Relaxed structures from a DFT study of gaseous GaMe2(SMe); name: (methanethiolato)dimethylgallium

They can include metastable forms and fragments. An ion may have rearranged or come apart. Learned potentials proposed many of the starting structures.

The neutral form of GaMe2(SMe) (3 C, 1 Ga, 9 H and 1 S atoms, singlet), relaxed in ωB97X-D3(BJ):
14
pbc="F F F"
Ga -0.525 0.207 0.372
C -2.06 0.687 1.493
H -1.808 1.538 2.147
H -2.908 1.001 0.864
H -2.386 -0.153 2.123
C 0.418 1.374 -0.894
H -0.023 2.382 -0.934
H 1.478 1.471 -0.609
H 0.393 0.944 -1.908
C 1.585 -1.881 -0.622
S 0.207 -1.855 0.56
H 2.034 -2.883 -0.591
H 2.356 -1.145 -0.357
H 1.239 -1.686 -1.646

The cation of GaMe2(SMe) (3 C, 1 Ga, 9 H and 1 S atoms, charge +1, doublet), relaxed in ωB97X-D3(BJ):
14
pbc="F F F"
Ga 0.469 0.741 0.21
C 0.159 2.595 0.628
H -0.505 3.047 -0.125
H -0.334 2.681 1.609
H 1.104 3.156 0.653
C 1.699 -0.68 -0.224
H 1.653 -1.479 0.533
H 1.46 -1.117 -1.207
H 2.727 -0.29 -0.256
C -1.663 -1.864 -0.398
S -1.8 -0.235 0.294
H -2.46 -2.5 0.013
H -1.842 -1.755 -1.485
H -0.668 -2.3 -0.244

The anion of GaMe2(SMe) (3 C, 1 Ga, 9 H and 1 S atoms, charge -1, doublet), relaxed in ωB97X-D3(BJ):
14
pbc="F F F"
Ga 0.252 -0.826 -0.274
C -1.588 -0.42 0.485
H -2.287 -1.245 0.261
H -1.982 0.505 0.021
H -1.574 -0.277 1.579
C 0.225 -1.145 -2.273
H -0.347 -2.056 -2.523
H -0.255 -0.288 -2.783
H 1.243 -1.257 -2.682
C 1.236 1.423 1.763
S 1.561 1.085 0.012
H 1.845 2.281 2.091
H 0.176 1.666 1.935
H 1.495 0.554 2.39
